Relaxed structures from a DFT study of one Bi atom on free-standing monolayer 1T-ZrS2 with two S vacancies, one in each face and as close as they can be

They can include metastable forms and reference structures, such as a clean host or a free molecule. Learned potentials proposed many of the starting structures, and made any amorphous part.

A slab (BiS30Zr16, net moment 1 μB), relaxed in r2SCAN+rVV10:
47
Lattice="14.7135 0 0 -7.3568 12.7423 0 0 0 17" pbc="T T F"
S -0.9 5.795 6.614
S 2.744 5.796 6.614
S 10.101 5.834 6.574
S 0.931 9.035 6.584
S -2.791 9.069 6.614
S -0.967 12.225 6.614
S 8.291 2.617 6.674
S 6.409 5.875 6.675
S 4.53 2.618 6.771
S 12.067 2.569 6.815
S 4.595 9.132 6.754
S 8.256 9.169 6.815
S 2.847 12.159 6.753
S 0.82 2.53 6.938
S -4.758 12.191 6.939
Zr 11.914 4.818 8.04
Zr 2.73 7.889 8.03
Zr 10.127 7.913 8.04
Zr -0.932 7.959 7.959
Zr 0.838 11.166 8.03
Zr 6.401 1.605 8.138
Zr 10.118 1.587 8.146
Zr 4.588 4.745 8.139
Zr 0.951 4.823 8.136
Zr 8.255 4.769 8.062
Zr 6.432 7.972 8.147
Zr -2.707 11.158 8.135
Zr 2.705 1.564 8.38
Zr 4.319 10.991 8.45
Zr -0.936 1.897 8.608
Zr -6.184 10.987 8.608
S 8.266 0.495 9.536
S 10.101 3.748 9.523
S -2.742 6.914 9.474
S 4.559 6.914 9.537
S 8.295 6.878 9.524
S 0.881 6.951 9.503
S -0.898 10.034 9.502
S 4.7 0.479 9.637
S 11.935 0.462 9.617
S 6.454 3.728 9.56
S 2.762 3.835 9.637
S 6.365 10.108 9.618
S 2.561 9.976 9.684
S -0.963 3.994 9.762
S -4.381 9.916 9.762
Bi 0.891 0.517 10.426

A slab (BiS30Zr16, net moment 1 μB), relaxed in r2SCAN+rVV10:
47
Lattice="14.7135 0 0 -7.3568 12.7423 0 0 0 17" pbc="T T F"
Bi 6.467 12.231 6.575
S 11.739 2.831 7.237
S 8.319 8.754 7.24
S 4.795 2.77 7.314
S 0.991 2.639 7.382
S 4.598 8.915 7.368
S 0.905 9.019 7.44
S -4.578 12.285 7.383
S 2.661 12.268 7.367
S 8.255 2.714 7.497
S 2.798 5.834 7.464
S 6.475 5.797 7.499
S 10.1 5.835 7.527
S -0.937 5.868 7.476
S -2.745 9 7.476
S -0.907 12.251 7.463
Zr 13.541 1.761 8.391
Zr 8.293 10.851 8.393
Zr 3.038 1.757 8.549
Zr 4.657 11.185 8.631
Zr 10.065 1.59 8.865
Zr 0.927 4.776 8.856
Zr 6.406 7.926 8.869
Zr -0.897 7.978 8.934
Zr 2.77 8.005 8.863
Zr 0.96 11.143 8.864
Zr -2.758 11.159 8.853
Zr 6.519 1.581 8.968
Zr -2.769 4.835 8.96
Zr 8.289 4.788 9.039
Zr 4.627 4.859 8.969
Zr -4.556 7.931 8.961
S 12.115 0.56 10.066
S 6.54 10.216 10.068
S 4.511 0.589 10.246
S -0.898 3.577 10.185
S 2.764 3.614 10.247
S 2.826 10.129 10.234
S -4.709 10.181 10.185
S 0.946 6.872 10.325
S -0.934 10.129 10.325
S 8.324 0.525 10.386
S 6.425 3.712 10.414
S 10.147 3.68 10.385
S -2.743 6.913 10.425
S 4.613 6.949 10.387
S 8.259 6.951 10.386
